Relaxed point defects in BaSb2O6 (P-31m)

Each is one defect in a periodic cell, named by the atoms that it adds and removes. Nearby atoms may have rearranged, and its site needn't be the most stable one. Unless it was free, the lattice is the bulk crystal's, which may come from another functional.

One Ba vacancy (Ba7O48Sb16, charge -1, atomic moments summing to 0.9 μB), loosely relaxed in r2SCAN:
71
Lattice="-5.3231 -9.2199 0 -10.6462 0 0 0 0 -11.6145" pbc="T T T"
O -13.864 -9.216 -9.82
O -8.676 -9.216 -9.776
O -11.658 -7.437 -9.817
O -6.364 -7.411 -9.836
O -9.012 -6.377 -9.819
O -3.647 -6.311 -9.774
O -11.255 -4.621 -9.817
O -5.94 -4.601 -9.818
O -8.97 -2.898 -9.777
O -3.7 -2.839 -9.817
O -6.339 -1.78 -9.817
O -1.054 -1.823 -9.821
Sb -13.312 -7.675 -8.716
Sb -7.972 -7.685 -8.717
Sb -5.326 -6.156 -8.716
Sb -10.639 -6.146 -8.691
Sb -10.639 -3.07 -8.714
Sb -5.326 -3.076 -8.69
Sb -7.99 -1.536 -8.714
Sb -2.666 -1.528 -8.717
O -12.698 -9.217 -7.577
O -14.945 -7.449 -7.586
O -9.6 -7.429 -7.571
O -12.27 -6.406 -7.568
O -6.955 -6.392 -7.568
O -10.053 -4.603 -7.568
O -4.735 -4.617 -7.569
O -6.955 -2.811 -7.567
O -1.637 -2.833 -7.581
O -9.625 -1.768 -7.589
O -4.285 -1.793 -7.568
O -2.041 -0.002 -7.589
Ba -10.646 -9.217 -5.81
Ba -5.322 -9.215 -5.809
Ba -7.981 -4.612 -5.809
Ba -2.662 -4.61 -5.81
O -11.687 -7.426 -4.052
O -9.017 -6.406 -4.052
O -11.236 -4.602 -4.051
O -5.909 -4.613 -4.052
O -9.009 -2.832 -4.054
O -3.69 -2.811 -4.052
O -6.362 -1.79 -4.05
O -6.347 -7.443 -4.034
O -14.333 -6.389 -4.039
O -1.019 -1.766 -4.035
O -8.602 0 -4.035
O -3.269 0.001 -4.041
Sb -13.306 -7.694 -2.903
Sb -7.979 -7.679 -2.905
Sb -10.646 -6.144 -2.929
Sb -5.329 -6.148 -2.904
Sb -10.641 -3.064 -2.908
Sb -5.321 -3.071 -2.929
Sb -7.992 -1.536 -2.908
Sb -2.651 -1.54 -2.904
O -7.419 -9.218 -1.8
O -9.631 -7.439 -1.803
O -4.274 -7.403 -1.803
O -12.273 -6.381 -1.803
O -7 -6.315 -1.843
O -10.032 -4.619 -1.803
O -4.708 -4.598 -1.803
O -12.316 -2.903 -1.847
O -6.949 -2.84 -1.803
O -9.596 -1.816 -1.79
O -4.304 -1.78 -1.802
O -7.293 -0.005 -1.846
Ba -13.304 -4.605 -0.003
Ba -7.987 -4.604 -0.005
Ba -5.325 0 -0.002

One Sb vacancy (Ba8O48Sb15, charge -5), relaxed in r2SCAN:
71
Lattice="-5.3231 -9.2199 0 -10.6462 0 0 0 0 -11.6145" pbc="T T T"
Ba -5.312 -0.002 -11.468
Ba -5.29 -8.966 -11.416
Ba -7.774 -4.755 -11.421
Ba -2.916 -4.717 -11.412
O -6.623 -7.425 -10.106
O -14.202 -6.64 -10.095
O -5.752 -4.362 -10.143
O -11.616 -7.502 -9.78
O -9.012 -6.335 -9.804
O -11.278 -4.609 -9.83
O -9.004 -2.846 -9.834
O -3.638 -2.827 -9.816
O -6.329 -1.706 -9.791
O -1.011 -1.75 -9.823
O -8.631 -0.03 -9.793
O -3.339 -0.006 -9.778
Sb -13.389 -7.599 -8.69
Sb -7.857 -7.644 -8.697
Sb -10.613 -6.167 -8.717
Sb -5.348 -3.192 -8.717
Sb -10.647 -3.073 -8.718
Sb -7.977 -1.504 -8.714
Sb -2.693 -1.543 -8.711
O -12.629 -9.212 -7.628
O -9.627 -7.497 -7.632
O -12.19 -6.321 -7.602
O -9.952 -4.593 -7.625
O -12.311 -2.911 -7.623
O -7.056 -2.816 -7.624
O -9.668 -1.722 -7.617
O -4.345 -1.73 -7.638
O -2.03 -0.1 -7.6
O -7.029 -6.746 -7.251
O -4.973 -4.367 -7.283
O -14.574 -7.33 -7.238
Ba -10.636 -9.211 -5.958
Ba -5.353 -8.893 -6.031
Ba -2.93 -4.813 -6.038
Ba -7.691 -4.741 -6.034
O -13.93 -9.217 -4.016
O -11.659 -7.459 -4.016
O -6.354 -7.434 -4.001
O -9.006 -6.38 -4.02
O -3.694 -6.4 -4.003
O -11.308 -4.609 -4.014
O -5.917 -4.61 -4.011
O -8.986 -2.879 -4.015
O -3.681 -2.841 -4.023
O -6.345 -1.756 -4.023
O -11.642 -1.731 -4.015
O -3.289 -0.004 -4.018
Sb -13.295 -7.695 -2.899
Sb -8.002 -7.688 -2.902
Sb -10.65 -6.123 -2.909
Sb -5.323 -6.146 -2.892
Sb -10.646 -3.073 -2.916
Sb -5.318 -3.054 -2.909
Sb -8.004 -1.55 -2.912
Sb -2.638 -1.546 -2.911
O -7.37 -9.216 -1.79
O -9.639 -7.45 -1.79
O -14.934 -7.433 -1.783
O -12.288 -6.382 -1.79
O -6.96 -6.392 -1.79
O -9.995 -4.606 -1.806
O -4.723 -4.602 -1.793
O -12.299 -2.87 -1.804
O -6.958 -2.84 -1.797
O -4.295 -1.755 -1.796
O -9.643 -1.745 -1.805
O -7.358 -0.013 -1.789

One Sb vacancy (Ba8O48Sb15, charge -4, atomic moments summing to 0.8 μB), loosely relaxed in r2SCAN:
71
Lattice="-5.3231 -9.2199 0 -10.6462 0 0 0 0 -11.6145" pbc="T T T"
Ba -5.292 -9.035 -11.458
Ba -7.827 -4.724 -11.459
Ba -2.858 -4.68 -11.455
Ba -5.31 -0.002 -11.5
O -6.569 -7.452 -10.064
O -14.201 -6.585 -10.054
O -5.786 -4.404 -10.1
O -11.625 -7.489 -9.788
O -9.001 -6.353 -9.812
O -11.264 -4.613 -9.833
O -9.01 -2.829 -9.838
O -3.659 -2.829 -9.818
O -1.024 -1.761 -9.825
O -6.338 -1.718 -9.798
O -8.623 -0.009 -9.795
O -3.33 -0.008 -9.782
Sb -7.867 -7.659 -8.697
Sb -13.366 -7.602 -8.687
Sb -10.603 -6.163 -8.718
Sb -5.357 -3.177 -8.717
Sb -10.648 -3.072 -8.719
Sb -2.695 -1.552 -8.708
Sb -7.986 -1.501 -8.713
O -12.65 -9.204 -7.613
O -9.613 -7.489 -7.623
O -12.182 -6.333 -7.595
O -9.951 -4.592 -7.628
O -12.312 -2.913 -7.624
O -7.049 -2.808 -7.617
O -4.345 -1.758 -7.621
O -9.671 -1.72 -7.618
O -2.045 -0.099 -7.589
O -14.604 -7.312 -7.269
O -7.01 -6.717 -7.282
O -4.962 -4.405 -7.311
Ba -5.351 -8.932 -6.001
Ba -2.885 -4.789 -5.999
Ba -7.735 -4.72 -5.997
Ba -10.633 -9.21 -5.927
O -13.928 -9.217 -4.021
O -11.663 -7.456 -4.018
O -6.356 -7.432 -4.003
O -9.008 -6.381 -4.023
O -3.697 -6.402 -4.005
O -11.307 -4.609 -4.019
O -5.915 -4.611 -4.013
O -8.986 -2.876 -4.021
O -3.681 -2.839 -4.027
O -6.343 -1.759 -4.027
O -11.644 -1.731 -4.02
O -3.287 -0.001 -4.021
Sb -13.297 -7.694 -2.899
Sb -8.001 -7.685 -2.901
Sb -10.652 -6.124 -2.911
Sb -5.324 -6.146 -2.888
Sb -10.646 -3.072 -2.923
Sb -5.317 -3.057 -2.91
Sb -8 -1.549 -2.916
Sb -2.639 -1.544 -2.915
O -7.372 -9.217 -1.789
O -14.935 -7.435 -1.778
O -9.639 -7.446 -1.789
O -12.288 -6.382 -1.788
O -6.962 -6.392 -1.785
O -10.001 -4.604 -1.807
O -4.722 -4.602 -1.787
O -12.295 -2.865 -1.806
O -6.957 -2.838 -1.796
O -4.293 -1.76 -1.795
O -9.64 -1.749 -1.808
O -7.362 -0.013 -1.789

One interstitial O atom (Ba8O49Sb16, charge -2), loosely relaxed in r2SCAN:
73
Lattice="-5.3231 -9.2199 0 -10.6462 0 0 0 0 -11.6145" pbc="T T T"
Ba -0.023 0 -11.599
Ba -13.261 -4.768 -11.544
Ba -7.942 -4.449 -11.545
Ba -10.768 -9.217 -11.412
O -11.81 -7.062 -10.087
O -6.489 -2.151 -10.083
O -8.957 -6.393 -9.91
O -5.851 -4.7 -9.881
O -11.167 -4.518 -9.885
O -3.639 -2.829 -9.909
O -3.194 -0.001 -9.897
O -6.287 -7.479 -9.799
O -14.299 -6.451 -9.77
O -8.976 -2.76 -9.771
O -11.613 -1.742 -9.803
O -14.155 -9.216 -9.696
O -11.748 -9.216 -8.803
Sb -10.628 -6.143 -8.828
Sb -5.31 -3.073 -8.826
Sb -7.949 -7.682 -8.746
Sb -5.27 -6.152 -8.685
Sb -10.592 -3.066 -8.686
Sb -2.628 -1.541 -8.747
Sb -13.236 -7.785 -8.631
Sb -7.917 -1.427 -8.631
O -9.6 -7.456 -7.69
O -4.276 -1.765 -7.688
O -12.159 -6.488 -7.572
O -6.97 -6.348 -7.623
O -10.028 -4.682 -7.628
O -4.722 -4.535 -7.621
O -12.296 -2.88 -7.627
O -6.838 -2.719 -7.568
O -2.021 -0.002 -7.621
O -4.238 -7.234 -7.451
O -9.57 -1.974 -7.455
O -13.405 -9.217 -7.112
Ba -5.559 -0.001 -6.07
Ba -15.833 -9.214 -5.909
Ba -13.327 -4.699 -5.88
Ba -7.994 -4.519 -5.88
O -8.623 -9.218 -4.056
O -11.688 -7.441 -4.054
O -6.365 -1.778 -4.053
O -6.336 -7.45 -4.025
O -8.992 -6.351 -4.044
O -3.696 -6.387 -4.015
O -11.265 -4.609 -4.039
O -5.939 -4.607 -4.037
O -3.668 -2.865 -4.042
O -9.018 -2.832 -4.015
O -11.658 -1.765 -4.025
O -8.625 0.001 -3.982
Sb -13.307 -7.681 -2.902
Sb -7.995 -7.688 -2.936
Sb -10.637 -6.154 -2.932
Sb -5.338 -6.141 -2.899
Sb -10.662 -3.075 -2.901
Sb -5.312 -3.062 -2.929
Sb -7.984 -1.537 -2.902
Sb -2.671 -1.527 -2.936
O -12.699 -9.219 -1.772
O -7.357 -9.217 -1.823
O -9.641 -7.473 -1.825
O -4.288 -7.418 -1.763
O -12.274 -6.382 -1.814
O -6.982 -6.377 -1.794
O -10.037 -4.618 -1.797
O -4.712 -4.599 -1.794
O -6.95 -2.834 -1.811
O -1.658 -2.838 -1.794
O -9.61 -1.801 -1.764
O -4.317 -1.741 -1.825

One interstitial Sb atom (Ba8O48Sb17, charge +5), loosely relaxed in r2SCAN:
73
Lattice="-5.3231 -9.2199 0 -10.6462 0 0 0 0 -11.6145" pbc="T T T"
Sb -13.29 -9.205 -11.61
Ba -7.97 -4.695 -11.601
Ba -2.63 -4.531 -11.598
Ba -0.661 -0.004 -11.556
O -12.304 -7.825 -10.535
O -6.967 -1.357 -10.531
O -14.472 -9.21 -9.979
O -6.39 -7.328 -9.759
O -9.059 -6.59 -9.821
O -3.78 -6.199 -9.813
O -11.24 -4.748 -9.76
O -9.09 -2.996 -9.828
O -3.744 -2.648 -9.817
O -11.721 -1.911 -9.775
O -5.951 -4.473 -9.742
O -3.028 -0.009 -9.702
Sb -13.471 -7.64 -8.908
Sb -8.144 -1.555 -8.913
Sb -10.688 -3.158 -8.663
Sb -10.487 -6.131 -8.594
Sb -5.383 -6.061 -8.65
Sb -5.175 -3.09 -8.59
Sb -7.905 -7.703 -8.528
Sb -2.58 -1.537 -8.531
O -12.821 -9.208 -7.933
O -12.203 -6.59 -7.852
O -6.88 -2.598 -7.846
O -4.294 -7.377 -7.61
O -9.621 -1.825 -7.624
O -9.591 -7.498 -7.496
O -6.993 -6.286 -7.497
O -10.019 -4.629 -7.476
O -4.734 -4.588 -7.454
O -12.3 -2.95 -7.508
O -4.256 -1.74 -7.488
O -1.929 -0.009 -7.435
Ba -15.74 -9.218 -5.755
Ba -13.292 -4.845 -5.795
Ba -7.953 -4.366 -5.79
Ba -5.513 -0.008 -5.837
O -8.684 -9.214 -4.142
O -6.333 -7.504 -4.072
O -8.929 -6.268 -4.077
O -11.207 -4.579 -4.128
O -5.886 -4.645 -4.108
O -3.62 -2.946 -4.076
O -1.024 -1.715 -4.086
O -11.619 -7.375 -3.984
O -6.31 -1.851 -3.982
O -13.733 -9.216 -3.682
O -14.368 -6.601 -3.75
O -9.053 -2.605 -3.748
Sb -2.71 -1.525 -3.051
Sb -8.022 -7.69 -3.047
Sb -5.426 -6.142 -2.977
Sb -10.762 -3.079 -2.997
Sb -10.547 -6.051 -2.937
Sb -5.232 -3.166 -2.926
Sb -13.096 -7.648 -2.697
Sb -7.78 -1.564 -2.69
O -2.267 -0.001 -1.874
O -9.536 -7.307 -1.816
O -6.863 -6.583 -1.754
O -12.154 -6.205 -1.783
O -4.668 -4.75 -1.824
O -9.995 -4.462 -1.839
O -6.84 -3.008 -1.771
O -1.549 -2.64 -1.768
O -4.224 -1.897 -1.818
O -12.103 -9.212 -1.622
O -14.286 -7.834 -1.085
O -8.959 -1.362 -1.073
Ba -9.95 -9.214 -0.026

One interstitial Sb atom (Ba8O48Sb17, charge +6, atomic moments summing to 0.9 μB), loosely relaxed in r2SCAN:
73
Lattice="-5.3231 -9.2199 0 -10.6462 0 0 0 0 -11.6145" pbc="T T T"
Sb -13.291 -9.205 -11.611
Ba -7.973 -4.73 -11.603
Ba -2.629 -4.494 -11.598
Ba -0.693 -0.007 -11.553
O -12.29 -7.842 -10.524
O -6.956 -1.347 -10.52
O -14.466 -9.21 -9.974
O -6.388 -7.322 -9.766
O -9.064 -6.597 -9.824
O -3.774 -6.208 -9.825
O -11.233 -4.752 -9.769
O -9.08 -2.987 -9.834
O -3.75 -2.645 -9.82
O -11.719 -1.921 -9.781
O -5.951 -4.47 -9.746
O -3.015 -0.011 -9.707
Sb -13.483 -7.636 -8.885
Sb -8.158 -1.556 -8.886
Sb -5.382 -6.057 -8.652
Sb -10.688 -3.165 -8.665
Sb -10.484 -6.132 -8.591
Sb -5.173 -3.091 -8.584
Sb -7.908 -7.699 -8.537
Sb -2.582 -1.545 -8.54
O -12.816 -9.207 -7.934
O -12.205 -6.585 -7.852
O -6.881 -2.6 -7.842
O -4.307 -7.375 -7.606
O -9.637 -1.828 -7.619
O -9.59 -7.506 -7.502
O -6.997 -6.282 -7.508
O -10.016 -4.628 -7.479
O -4.732 -4.592 -7.457
O -12.304 -2.958 -7.518
O -4.255 -1.736 -7.491
O -1.92 -0.011 -7.45
Ba -13.293 -4.848 -5.794
Ba -7.952 -4.363 -5.79
Ba -5.523 -0.009 -5.842
Ba -15.732 -9.216 -5.747
O -8.691 -9.213 -4.13
O -6.337 -7.504 -4.073
O -8.929 -6.262 -4.07
O -11.214 -4.581 -4.124
O -5.89 -4.639 -4.106
O -3.615 -2.95 -4.067
O -1.025 -1.71 -4.082
O -11.605 -7.375 -3.988
O -6.295 -1.851 -3.983
O -14.368 -6.6 -3.751
O -13.74 -9.218 -3.677
O -9.05 -2.612 -3.745
Sb -8.021 -7.681 -3.041
Sb -5.429 -6.138 -2.984
Sb -10.764 -3.08 -3
Sb -2.706 -1.529 -3.043
Sb -10.551 -6.045 -2.935
Sb -5.233 -3.171 -2.923
Sb -13.084 -7.646 -2.722
Sb -7.767 -1.569 -2.71
O -7.602 -9.217 -1.871
O -9.536 -7.297 -1.811
O -6.856 -6.586 -1.753
O -12.164 -6.214 -1.772
O -4.666 -4.753 -1.821
O -10.003 -4.46 -1.829
O -6.842 -2.998 -1.756
O -1.543 -2.632 -1.765
O -4.224 -1.904 -1.812
O -12.109 -9.211 -1.626
O -14.297 -7.845 -1.093
O -8.969 -1.349 -1.082
Ba -9.917 -9.209 -0.034

One interstitial Sb atom (Ba8O48Sb17, charge +4, atomic moments summing to 0.9 μB), loosely relaxed in r2SCAN:
73
Lattice="-5.3231 -9.2199 0 -10.6462 0 0 0 0 -11.6145" pbc="T T T"
Sb -13.295 -7.704 -11.608
Ba -4.877 -0.245 -11.612
O -13.909 -9.105 -10.028
O -11.768 -7.522 -10.026
O -14.21 -6.459 -10.026
O -6.27 -7.439 -9.869
O -8.978 -6.484 -9.927
O -11.257 -4.683 -9.87
O -5.864 -4.56 -9.922
O -9.062 -2.829 -9.921
O -3.752 -2.664 -9.853
O -11.764 -1.959 -9.854
O -6.367 -1.73 -9.866
O -3.039 -0.031 -9.857
Sb -10.557 -6.171 -8.798
Sb -5.339 -6.085 -8.798
Sb -8.009 -1.607 -8.799
Sb -7.913 -7.699 -8.728
Sb -10.653 -3.134 -8.73
Sb -5.326 -3.032 -8.729
Sb -13.296 -7.692 -8.631
Sb -2.638 -1.551 -8.617
O -9.626 -7.534 -7.706
O -4.288 -7.354 -7.665
O -12.181 -6.443 -7.667
O -6.946 -6.339 -7.659
O -9.967 -4.655 -7.659
O -4.625 -4.601 -7.704
O -6.984 -2.864 -7.655
O -9.652 -1.738 -7.705
O -7.447 -0.06 -7.666
O -7.335 -9.213 -7.551
O -12.251 -2.871 -7.55
O -4.298 -1.783 -7.55
Ba -13.297 -4.624 -5.804
Ba -7.968 -4.615 -5.804
Ba -10.623 -0.013 -5.802
Ba -5.319 -0.014 -5.805
O -8.604 -9.208 -4.062
O -3.69 -2.868 -4.061
O -11.644 -1.782 -4.062
O -8.997 -6.335 -3.951
O -5.967 -4.657 -3.954
O -8.959 -2.867 -3.956
O -6.315 -7.53 -3.903
O -11.651 -7.359 -3.942
O -3.758 -6.446 -3.942
O -11.322 -4.601 -3.904
O -6.293 -1.743 -3.911
O -8.497 -0.062 -3.943
Sb -13.29 -7.695 -2.976
Sb -2.658 -1.545 -2.996
Sb -8.028 -7.695 -2.883
Sb -5.287 -3.134 -2.883
Sb -10.617 -3.032 -2.882
Sb -5.381 -6.171 -2.81
Sb -10.605 -6.086 -2.811
Sb -7.933 -1.61 -2.813
O -1.544 -2.657 -1.757
O -4.182 -1.951 -1.761
O -2.255 -0.027 -1.755
O -9.667 -7.435 -1.738
O -6.962 -6.48 -1.685
O -4.678 -4.682 -1.741
O -10.086 -4.56 -1.685
O -6.88 -2.834 -1.692
O -9.574 -1.734 -1.744
O -12.682 -9.11 -1.581
O -14.821 -7.521 -1.583
O -12.377 -6.461 -1.584
Ba -7.973 -4.63 0.001
Ba -2.643 -4.139 0
Ba -0.419 -0.25 -0.001

O in place of one Ba atom (Ba7O49Sb16, charge +2, atomic moments summing to 1.7 μB), loosely relaxed in r2SCAN:
72
Lattice="-5.3231 -9.2199 0 -10.6462 0 0 0 0 -11.6145" pbc="T T T"
O -0.541 -0.016 -10.433
O -6.345 -8.082 -9.885
O -11.622 -7.365 -9.876
O -14.302 -6.43 -9.854
O -8.975 -2.816 -9.851
O -6.295 -1.878 -9.875
O -1.022 -1.173 -9.891
O -8.457 -0.012 -9.896
O -8.982 -6.377 -9.774
O -5.879 -4.75 -9.835
O -11.203 -4.495 -9.84
O -3.657 -2.871 -9.775
O -3.532 -0.013 -9.712
Sb -13.237 -7.73 -8.761
Sb -7.91 -1.514 -8.761
Sb -5.156 -6.163 -8.663
Sb -10.689 -6.084 -8.711
Sb -5.363 -3.161 -8.71
Sb -10.48 -3.084 -8.666
Sb -8.183 -7.746 -8.62
Sb -2.859 -1.502 -8.622
O -6.877 -6.544 -7.829
O -12.198 -2.703 -7.828
O -12.339 -6.329 -7.65
O -14.905 -7.551 -7.631
O -7.012 -2.914 -7.649
O -9.579 -1.699 -7.633
O -7.252 -0.011 -7.63
O -9.704 -7.34 -7.492
O -4.714 -4.652 -7.533
O -10.047 -4.594 -7.532
O -4.378 -1.906 -7.492
O -2.251 -0.015 -7.471
Ba -13.255 -4.587 -5.734
Ba -7.958 -4.639 -5.738
Ba -5.316 -0.02 -5.711
Ba -0.024 -0.026 -5.737
O -11.704 -7.44 -4.065
O -3.708 -2.806 -4.053
O -6.341 -7.424 -4.025
O -9.014 -6.444 -4.05
O -3.691 -6.376 -4.007
O -11.227 -4.641 -4.037
O -5.917 -4.6 -4.045
O -9.022 -2.86 -4.044
O -11.677 -1.837 -4.037
O -6.399 -1.795 -4.048
O -8.646 -0.008 -4.025
O -3.213 -0.018 -3.999
Sb -13.313 -7.708 -2.92
Sb -7.96 -7.682 -2.887
Sb -10.641 -6.187 -2.925
Sb -5.343 -6.12 -2.898
Sb -10.644 -3.11 -2.887
Sb -5.333 -3.052 -2.924
Sb -8.028 -1.554 -2.904
Sb -2.637 -1.58 -2.89
O -9.617 -7.485 -1.803
O -4.26 -7.351 -1.754
O -12.259 -6.449 -1.787
O -6.987 -6.338 -1.806
O -10.051 -4.669 -1.787
O -4.734 -4.584 -1.789
O -12.311 -2.922 -1.811
O -6.942 -2.811 -1.786
O -9.604 -1.871 -1.757
O -4.289 -1.775 -1.797
O -7.361 -0.017 -1.846
O -2.054 -0.019 -1.761
Ba -13.326 -4.694 -0.08
Ba -8.011 -4.544 -0.078
Ba -5.433 -0.014 -0.083

O in place of one Ba atom (Ba7O49Sb16, charge -2), loosely relaxed in r2SCAN:
72
Lattice="-5.3231 -9.2199 0 -10.6462 0 0 0 0 -11.6145" pbc="T T T"
Ba -13.251 -4.515 -11.601
O -0.693 -1.195 -11.014
O -11.84 -2.073 -10.023
O -13.889 -9.187 -9.815
O -8.689 -9.208 -9.753
O -11.637 -7.481 -9.787
O -6.336 -7.4 -9.817
O -8.987 -6.387 -9.796
O -11.214 -4.69 -9.805
O -5.989 -4.595 -9.785
O -8.947 -2.908 -9.75
O -3.777 -2.842 -9.803
O -6.357 -1.75 -9.792
O -3.623 -6.269 -9.744
Sb -13.311 -7.677 -8.705
Sb -7.929 -7.691 -8.712
Sb -10.613 -6.198 -8.668
Sb -5.32 -6.144 -8.705
Sb -10.613 -3.133 -8.695
Sb -5.384 -3.069 -8.666
Sb -8.017 -1.489 -8.71
Sb -2.726 -1.541 -8.696
O -4.282 -7.412 -7.562
O -12.306 -2.88 -7.639
O -9.671 -1.745 -7.601
O -1.997 -0.029 -7.603
O -12.731 -9.207 -7.53
O -9.562 -7.462 -7.55
O -12.246 -6.422 -7.547
O -6.937 -6.408 -7.533
O -10.03 -4.639 -7.539
O -4.765 -4.597 -7.545
O -7.002 -2.786 -7.546
O -4.32 -1.789 -7.537
Ba -10.683 -9.198 -5.775
Ba -5.293 -9.168 -5.785
Ba -7.944 -4.629 -5.775
Ba -2.672 -4.624 -5.788
O -8.593 -9.201 -4.074
O -3.69 -6.39 -4.052
O -11.222 -4.584 -4.057
O -8.996 -2.824 -4.071
O -3.684 -2.788 -4.057
O -1.006 -1.741 -4.053
O -13.898 -9.209 -4.034
O -11.696 -7.402 -4.037
O -6.35 -7.418 -4.034
O -9.022 -6.396 -4.044
O -5.885 -4.609 -4.037
O -6.354 -1.792 -4.043
Sb -13.32 -7.674 -2.883
Sb -7.981 -7.679 -2.902
Sb -5.309 -6.152 -2.883
Sb -10.651 -6.123 -2.921
Sb -5.301 -3.065 -2.919
Sb -10.629 -3.035 -2.913
Sb -7.984 -1.531 -2.901
Sb -2.639 -1.5 -2.913
O -1.682 -2.911 -1.899
O -12.6 -9.212 -1.846
O -7.414 -9.197 -1.803
O -9.637 -7.42 -1.797
O -4.279 -7.411 -1.782
O -12.279 -6.353 -1.791
O -7.001 -6.297 -1.847
O -10.033 -4.6 -1.804
O -4.685 -4.59 -1.79
O -6.932 -2.837 -1.795
O -9.583 -1.799 -1.802
O -4.292 -1.767 -1.804
Ba -8.005 -4.601 -0.012
Ba -5.305 -0.008 -0.012

O in place of one Ba atom (Ba7O49Sb16, charge -4), relaxed in r2SCAN:
72
Lattice="-5.3231 -9.2199 0 -10.6462 0 0 0 0 -11.6145" pbc="T T T"
O -5.292 -9.084 -11.606
O -11.653 -7.454 -9.811
O -6.371 -7.412 -9.818
O -9.024 -6.374 -9.816
O -11.274 -4.629 -9.808
O -5.938 -4.597 -9.814
O -3.685 -2.86 -9.808
O -11.687 -1.819 -9.807
O -6.323 -1.78 -9.809
O -8.552 -0.012 -9.81
O -14.268 -6.29 -9.733
O -8.955 -2.938 -9.742
O -3.387 -0.012 -9.738
Sb -13.317 -7.71 -8.704
Sb -7.964 -7.688 -8.706
Sb -10.647 -6.153 -8.683
Sb -5.332 -6.173 -8.705
Sb -10.654 -3.064 -8.702
Sb -5.317 -3.081 -8.681
Sb -7.991 -1.529 -8.701
Sb -2.638 -1.543 -8.703
O -14.939 -7.453 -7.556
O -9.602 -7.429 -7.556
O -12.271 -6.424 -7.552
O -10.06 -4.611 -7.554
O -4.737 -4.624 -7.555
O -6.948 -2.819 -7.555
O -9.618 -1.788 -7.553
O -4.274 -1.806 -7.552
O -2.053 -0.011 -7.556
O -6.956 -6.394 -7.519
O -12.281 -2.843 -7.526
O -7.37 -0.009 -7.523
Ba -5.323 -9.218 -5.813
Ba -13.306 -4.616 -5.813
Ba -7.983 -4.619 -5.811
Ba -5.319 0 -5.812
O -11.691 -7.426 -4.067
O -6.356 -7.435 -4.074
O -14.334 -6.39 -4.104
O -9.024 -6.414 -4.067
O -11.233 -4.605 -4.061
O -5.905 -4.607 -4.069
O -9.004 -2.843 -4.086
O -3.689 -2.807 -4.063
O -11.664 -1.778 -4.059
O -6.363 -1.793 -4.063
O -8.596 -0.009 -4.063
O -3.271 -0.002 -4.093
Sb -13.329 -7.688 -2.92
Sb -7.974 -7.698 -2.919
Sb -10.649 -6.151 -2.937
Sb -5.315 -6.16 -2.924
Sb -10.634 -3.062 -2.912
Sb -5.319 -3.07 -2.937
Sb -8 -1.54 -2.914
Sb -2.645 -1.52 -2.914
O -7.018 -6.285 -1.888
O -12.334 -2.932 -1.875
O -7.26 -0.004 -1.881
O -7.405 -9.216 -1.815
O -9.639 -7.451 -1.811
O -4.283 -7.408 -1.817
O -12.276 -6.372 -1.809
O -10.024 -4.631 -1.806
O -4.698 -4.592 -1.812
O -6.947 -2.851 -1.806
O -9.591 -1.827 -1.804
O -4.311 -1.771 -1.808
Ba -13.312 -4.622 -0.001
Ba -7.978 -4.619 -0.001
Ba -5.328 -0.002 -0.001

O in place of one Ba atom (Ba7O49Sb16, charge +3, atomic moments summing to 2.6 μB), loosely relaxed in r2SCAN:
72
Lattice="-5.3231 -9.2199 0 -10.6462 0 0 0 0 -11.6145" pbc="T T T"
O -0.542 -0.02 -10.404
O -6.35 -8.084 -9.87
O -11.629 -7.36 -9.881
O -14.319 -6.446 -9.858
O -6.297 -1.883 -9.878
O -1.025 -1.177 -9.873
O -8.455 -0.014 -9.892
O -8.981 -6.372 -9.769
O -5.882 -4.752 -9.83
O -11.203 -4.492 -9.84
O -3.651 -2.872 -9.778
O -8.983 -2.808 -9.844
O -3.527 -0.009 -9.704
Sb -13.239 -7.729 -8.759
Sb -7.907 -1.515 -8.758
Sb -10.69 -6.085 -8.713
Sb -5.357 -3.164 -8.714
Sb -10.487 -3.081 -8.659
Sb -8.183 -7.738 -8.608
Sb -5.162 -6.162 -8.65
Sb -2.855 -1.504 -8.619
O -6.881 -6.535 -7.803
O -12.203 -2.708 -7.802
O -12.344 -6.328 -7.654
O -14.899 -7.547 -7.615
O -7.005 -2.908 -7.65
O -9.573 -1.701 -7.622
O -7.249 -0.01 -7.626
O -9.713 -7.341 -7.487
O -10.066 -4.596 -7.526
O -4.709 -4.648 -7.528
O -4.377 -1.91 -7.491
O -2.249 -0.014 -7.463
Ba -13.225 -4.573 -5.787
Ba -7.971 -4.607 -5.792
Ba -5.334 -0.043 -5.753
Ba -10.651 -0.045 -5.746
O -11.665 -7.421 -4.097
O -9.017 -6.411 -4.07
O -5.938 -4.591 -4.062
O -9.029 -2.849 -4.083
O -3.735 -2.831 -4.08
O -6.359 -7.404 -4.012
O -11.248 -4.627 -4.035
O -11.703 -1.852 -4.045
O -6.388 -1.785 -4.046
O -8.603 -0.003 -4.041
O -14.337 -6.4 -3.887
O -3.202 -0.027 -3.898
Sb -13.211 -7.766 -2.931
Sb -7.99 -7.601 -2.891
Sb -10.643 -6.149 -2.927
Sb -5.4 -6.073 -2.898
Sb -10.621 -3.103 -2.896
Sb -5.357 -3.045 -2.921
Sb -2.65 -1.689 -2.897
Sb -8.03 -1.575 -2.913
O -2.086 -0.026 -1.878
O -9.622 -7.457 -1.808
O -14.882 -7.347 -1.842
O -12.247 -6.465 -1.796
O -6.981 -6.35 -1.753
O -10.021 -4.654 -1.797
O -4.739 -4.582 -1.801
O -12.288 -2.942 -1.794
O -6.963 -2.842 -1.796
O -9.621 -1.828 -1.797
O -4.282 -1.804 -1.792
O -7.33 -0.052 -1.836
Ba -13.321 -4.705 -0.054
Ba -5.423 -0.016 -0.053
Ba -8.024 -4.523 -0.026
